Relaxed crystal structures

PbSn(PO4)2 (P21/c), relaxed in r2SCAN+rVV10:
{"group": "P2_1/c", "cell": {"a": 4.817, "b": 14.62, "c": 9.843, "beta": 116.1}, "sites": [["Pb", "4e", 0.1241, 0.0978, 0.4052], ["Sn", "4e", 0.1875, 0.1419, 0.9518], ["P", "4e", 0.1743, 0.7353, 0.8877], ["P", "4e", 0.4465, 0.5241, 0.7042], ["O", "4e", 0.0204, 0.6784, 0.4147], ["O", "4e", 0.0752, 0.7335, 0.7142], ["O", "4e", 0.098, 0.5368, 0.6599], ["O", "4e", 0.1017, 0.6477, 0.9451], ["O", "4e", 0.3772, 0.0046, 0.6263], ["O", "4e", 0.4358, 0.1112, 0.8379], ["O", "4e", 0.4675, 0.2462, 0.5356], ["O", "4e", 0.4869, 0.062, 0.1236]]}

SnP2O7 (P212121), relaxed in r2SCAN+rVV10:
{"group": "P2_12_12_1", "cell": {"a": 8.123, "b": 8.049, "c": 8.284}, "sites": [["Sn", "4a", -0.0012, 0.0128, 0.9761], ["P", "4a", 0.3942, 0.3897, 0.4122], ["P", "4a", 0.6043, 0.5991, 0.6263], ["O", "4a", 0.5464, 0.4422, 0.5233], ["O", "4a", 0.2389, 0.4464, 0.4951], ["O", "4a", 0.4062, 0.2037, 0.3986], ["O", "4a", 0.4126, 0.4722, 0.251], ["O", "4a", 0.7881, 0.6094, 0.6074], ["O", "4a", 0.521, 0.7519, 0.5585], ["O", "4a", 0.553, 0.5671, 0.7986]]}

SnP2O7 (P-1), relaxed in r2SCAN+rVV10:
{"group": "P-1", "cell": {"a": 5.068, "b": 6.72, "c": 8.358, "alpha": 68.13, "beta": 88.69, "gamma": 88.62}, "sites": [["Sn", "2i", 0.2414, 0.207, 0.2297], ["P", "2i", 0.247, 0.121, 0.6626], ["P", "2i", 0.28, 0.4547, 0.8105], ["O", "2i", 0.0406, 0.9313, 0.2871], ["O", "2i", 0.1032, 0.6513, 0.7364], ["O", "2i", 0.1707, 0.2867, 0.975], ["O", "2i", 0.289, 0.3523, 0.6673], ["O", "2i", 0.3147, 0.1499, 0.4793], ["O", "2i", 0.4338, 0.9642, 0.7912], ["O", "2i", 0.4372, 0.4872, 0.1713]]}

NaSn2(PO4)3 (R-3), relaxed in r2SCAN+rVV10:
{"group": "R-3", "cell": {"a": 8.465, "c": 22.535}, "sites": [["Na", "3a", 0, 0, 0], ["Na", "3b", 0, 0, 0.5], ["Sn", "6c", 0, 0, 0.1482], ["Sn", "6c", 0, 0, 0.3551], ["P", "18f", 0.2915, -0.0016, 0.2497], ["O", "18f", 0.1599, 0.9361, 0.197], ["O", "18f", 0.2014, 1.0008, 0.3079], ["O", "18f", 0.2118, 0.1407, 0.091], ["O", "18f", -0.0279, 0.8041, 0.4136]]}

NaBiSn3(PO4)6 (R3), relaxed in r2SCAN+rVV10:
{"group": "R3", "cell": {"a": 8.354, "c": 22.9}, "sites": [["Na", "3a", 0, 0, 0.5003], ["Bi", "3a", 0, 0, 0.1494], ["Sn", "3a", 0, 0, 0.8504], ["Sn", "3a", 0, 0, 0.3551], ["Sn", "3a", 0, 0, 0.6454], ["P", "9b", 0.2912, 0.9986, 0.2498], ["P", "9b", 0.715, 0.0074, 0.7508], ["O", "9b", 0.1414, 0.9033, 0.2009], ["O", "9b", 0.8581, 0.0875, 0.7998], ["O", "9b", 0.2047, 0.0071, 0.3071], ["O", "9b", 0.798, 1.0019, 0.6923], ["O", "9b", 0.2316, 0.1367, 0.0963], ["O", "9b", 0.7705, 0.8603, 0.8995], ["O", "9b", 0.9602, 0.7965, 0.4133], ["O", "9b", 0.0398, 0.204, 0.588]]}

CrSn2O4(PO4)2 (P-1), relaxed in r2SCAN+rVV10:
{"group": "P-1", "cell": {"a": 9.04, "b": 8.951, "c": 9.247, "alpha": 55.54, "beta": 55.33, "gamma": 56.42}, "sites": [["Sn", "2i", 0.1284, 0.1602, 0.158], ["Sn", "2i", 0.3441, 0.3845, 0.3451], ["Cr", "2i", 0.5414, 0.9495, 0.2514], ["P", "2i", 0.2569, 0.528, 0.9608], ["P", "2i", 0.9728, 0.2427, 0.5399], ["O", "2i", 0.3446, 0.9609, 0.269], ["O", "2i", 0.4919, 0.1174, 0.3101], ["O", "2i", 0.7023, 0.978, 0.0347], ["O", "2i", 0.6231, 0.7388, 0.3983], ["O", "2i", 0.295, 0.3268, 0.9841], ["O", "2i", 0.2958, 0.5161, 0.1083], ["O", "2i", 0.0495, 0.6584, 0.9812], ["O", "2i", 0.3913, 0.6165, 0.7629], ["O", "2i", 0.9926, 0.287, 0.3447], ["O", "2i", 0.1151, 0.3006, 0.5218], ["O", "2i", 1.0133, 0.027, 0.6614], ["O", "2i", 0.7689, 0.3582, 0.6383]]}

PbCr2Sn3O8(PO4)4 (P1), relaxed in r2SCAN+rVV10:
{"group": "P1", "cell": {"a": 9.068, "b": 8.98, "c": 9.312, "alpha": 55.41, "beta": 55.13, "gamma": 56.29}, "sites": [["Sn", "1a", 0.1284, 0.1602, 0.158], ["Sn", "1a", 0.8653, 0.8385, 0.8403], ["Pb", "1a", 0.3387, 0.3899, 0.3399], ["Sn", "1a", 0.6548, 0.6162, 0.6523], ["Cr", "1a", 0.5417, 0.9414, 0.2501], ["Cr", "1a", 0.4536, 0.0482, 0.7526], ["P", "1a", 0.2561, 0.5305, 0.9521], ["P", "1a", 0.7469, 0.4676, 0.0341], ["P", "1a", 0.9689, 0.2408, 0.5409], ["P", "1a", 0.0204, 0.7648, 0.4569], ["O", "1a", 0.3424, 0.9564, 0.2693], ["O", "1a", 0.65, 0.0386, 0.733], ["O", "1a", 0.4965, 0.1067, 0.3069], ["O", "1a", 0.5054, 0.881, 0.6907], ["O", "1a", 0.7024, 0.9708, 0.0335], ["O", "1a", 0.2948, 0.0181, 0.9699], ["O", "1a", 0.624, 0.7317, 0.3968], ["O", "1a", 0.3706, 0.2609, 0.6123], ["O", "1a", 0.2986, 0.3233, 0.9879], ["O", "1a", 0.7008, 0.67, 0.0133], ["O", "1a", 0.2892, 0.5397, 0.0907], ["O", "1a", 0.7072, 0.478, 0.8888], ["O", "1a", 0.0487, 0.6535, 0.9706], ["O", "1a", 0.9557, 0.3429, 0.0127], ["O", "1a", 0.3919, 0.6149, 0.7537], ["O", "1a", 0.6211, 0.37, 0.2349], ["O", "1a", 1.0004, 0.2897, 0.3408], ["O", "1a", -0.0028, 0.714, 0.6541], ["O", "1a", 0.1079, 0.2908, 0.5389], ["O", "1a", 0.8856, 0.7001, 0.4711], ["O", "1a", 0.0065, 0.0253, 0.6574], ["O", "1a", 0.9754, 0.982, 0.3419], ["O", "1a", 0.765, 0.3587, 0.6355], ["O", "1a", 0.2285, 0.6599, 0.353]]}

Cr2Sn3O8(P2O7)2 (P-1), relaxed in r2SCAN+rVV10:
{"group": "P-1", "cell": {"a": 5.07, "b": 5.076, "c": 17.835, "alpha": 89.51, "beta": 90.41, "gamma": 64.81}, "sites": [["Sn", "1a", 0, 0, 0], ["Sn", "2i", 0.9969, 1.0108, 0.3259], ["P", "2i", 0.3693, 0.3544, 0.0825], ["P", "2i", 0.3545, 0.3783, 0.2449], ["Cr", "2i", 0.6418, 0.6442, 0.4178], ["O", "2i", 0.2247, 0.2315, 0.0277], ["O", "2i", 0.2568, 0.683, 0.0737], ["O", "2i", 0.7007, 0.2014, 0.0808], ["O", "2i", 0.279, 0.2943, 0.1642], ["O", "2i", 0.2161, 0.7094, 0.2473], ["O", "2i", 0.685, 0.2562, 0.2503], ["O", "2i", 0.228, 0.2414, 0.3013], ["O", "2i", 0.7635, 0.777, 0.3479], ["O", "2i", 0.7841, 0.2827, 0.4102], ["O", "2i", 0.2801, 0.7767, 0.4081], ["O", "2i", 0.7202, 0.7235, 0.4966]]}

MnSn4O4(PO4)5 (P1), relaxed in r2SCAN+rVV10:
{"group": "P1", "cell": {"a": 8.993, "b": 8.884, "c": 9.087, "alpha": 55.64, "beta": 55.26, "gamma": 56.24}, "sites": [["Sn", "1a", 0.1284, 0.1602, 0.158], ["Sn", "1a", 0.8539, 0.8403, 0.8591], ["Sn", "1a", 0.3339, 0.3764, 0.3895], ["Sn", "1a", 0.6411, 0.6289, 0.6819], ["Mn", "1a", 0.5334, 0.9453, 0.275], ["P", "1a", 0.4545, 0.0461, 0.7715], ["P", "1a", 0.2447, 0.53, 0.9852], ["P", "1a", 0.7309, 0.4675, 0.0693], ["P", "1a", 0.9598, 0.2463, 0.5572], ["P", "1a", 0.0182, 0.7598, 0.4733], ["O", "1a", 0.3398, 0.9584, 0.292], ["O", "1a", 0.6375, 0.0364, 0.759], ["O", "1a", 0.4858, 0.0973, 0.3493], ["O", "1a", 0.5038, 0.8923, 0.706], ["O", "1a", 0.686, 0.9898, 0.0577], ["O", "1a", 0.3044, 0.01, 0.9796], ["O", "1a", 0.6211, 0.7314, 0.4089], ["O", "1a", 0.3689, 0.2484, 0.6399], ["O", "1a", 0.2886, 0.3317, 0.9929], ["O", "1a", 0.692, 0.6659, 0.0557], ["O", "1a", 0.2861, 0.4975, 0.1444], ["O", "1a", 0.6821, 0.4845, 0.9241], ["O", "1a", 0.0348, 0.6634, 1.005], ["O", "1a", 0.9434, 0.3425, 0.0285], ["O", "1a", 0.3772, 0.6274, 0.7862], ["O", "1a", 0.606, 0.3656, 0.27], ["O", "1a", 0.9922, 0.2828, 0.3567], ["O", "1a", -0.0076, 0.7059, 0.6772], ["O", "1a", 0.1057, 0.293, 0.5488], ["O", "1a", 0.88, 0.7006, 0.4842], ["O", "1a", -0.0086, 0.0308, 0.6864], ["O", "1a", 0.9805, 0.9764, 0.3542], ["O", "1a", 0.7562, 0.3746, 0.6473], ["O", "1a", 0.2273, 0.6458, 0.3764]]}

SnVO3(PO4) (P-1), relaxed in r2SCAN+rVV10:
{"group": "P-1", "cell": {"a": 5.056, "b": 7.351, "c": 8.952, "alpha": 64.3, "beta": 90.23, "gamma": 90.19}, "sites": [["Sn", "2i", 0.2539, 0.265, 0.2416], ["V", "2i", 0.2442, 0.0915, 0.6709], ["P", "2i", 0.2437, 0.4185, 0.8379], ["O", "2i", 0.0621, 0.9917, 0.3372], ["O", "2i", 0.0752, 0.5991, 0.7263], ["O", "2i", 0.1285, 0.3132, 1.0122], ["O", "2i", 0.2351, 0.2646, 0.7625], ["O", "2i", 0.3679, 0.2051, 0.4779], ["O", "2i", 0.4307, 0.891, 0.7861], ["O", "2i", 0.4667, 0.5239, 0.1582]]}

CrSn2O4(PO4)2 (Pbcn), relaxed in r2SCAN+rVV10:
{"group": "Pbcn", "cell": {"a": 11.67, "b": 8.87, "c": 8.984}, "sites": [["Sn", "8d", 0.3678, 0.2677, 0.4486], ["Cr", "4c", 0, 0.4618, 0.25], ["P", "8d", 0.3524, 0.3984, 0.1089], ["O", "8d", 0.1644, 0.0692, 0.0953], ["O", "8d", 0.0613, 0.3574, 0.123], ["O", "8d", 0.288, 0.3174, -0.0164], ["O", "8d", 0.4037, 0.0703, 0.3272], ["O", "8d", 0.4782, 0.3555, 0.0964], ["O", "8d", 0.3033, 0.355, 0.2614]]}

CrSn2O4(PO4)2 (P21/c), relaxed in r2SCAN+rVV10:
{"group": "P2_1/n", "cell": {"a": 8.534, "b": 9.003, "c": 11.634, "beta": 91.25}, "sites": [["Sn", "4e", 0.2696, 0.4544, 0.3719], ["Sn", "4e", 0.2662, 0.0384, 0.625], ["Cr", "4e", 0.458, 0.2479, 0.011], ["P", "4e", 0.3847, 0.1122, 0.3582], ["P", "4e", 0.3904, 0.3825, 0.6523], ["O", "4e", 0.2706, 0.0881, 0.4566], ["O", "4e", 0.3641, 0.9899, 0.2679], ["O", "4e", 0.3464, 0.2636, 0.3043], ["O", "4e", 0.5562, 0.1059, 0.4014], ["O", "4e", 0.3744, 0.4021, 0.5225], ["O", "4e", 0.2628, 0.475, 0.7109], ["O", "4e", 0.3786, 0.2177, 0.6846], ["O", "4e", 0.5524, 0.4341, 0.6949], ["O", "4e", 0.3076, 0.1587, 0.0619], ["O", "4e", 0.3965, 0.3773, 0.9223], ["O", "4e", 0.5618, 0.322, 0.1167], ["O", "4e", 0.565, 0.1308, 0.9398]]}
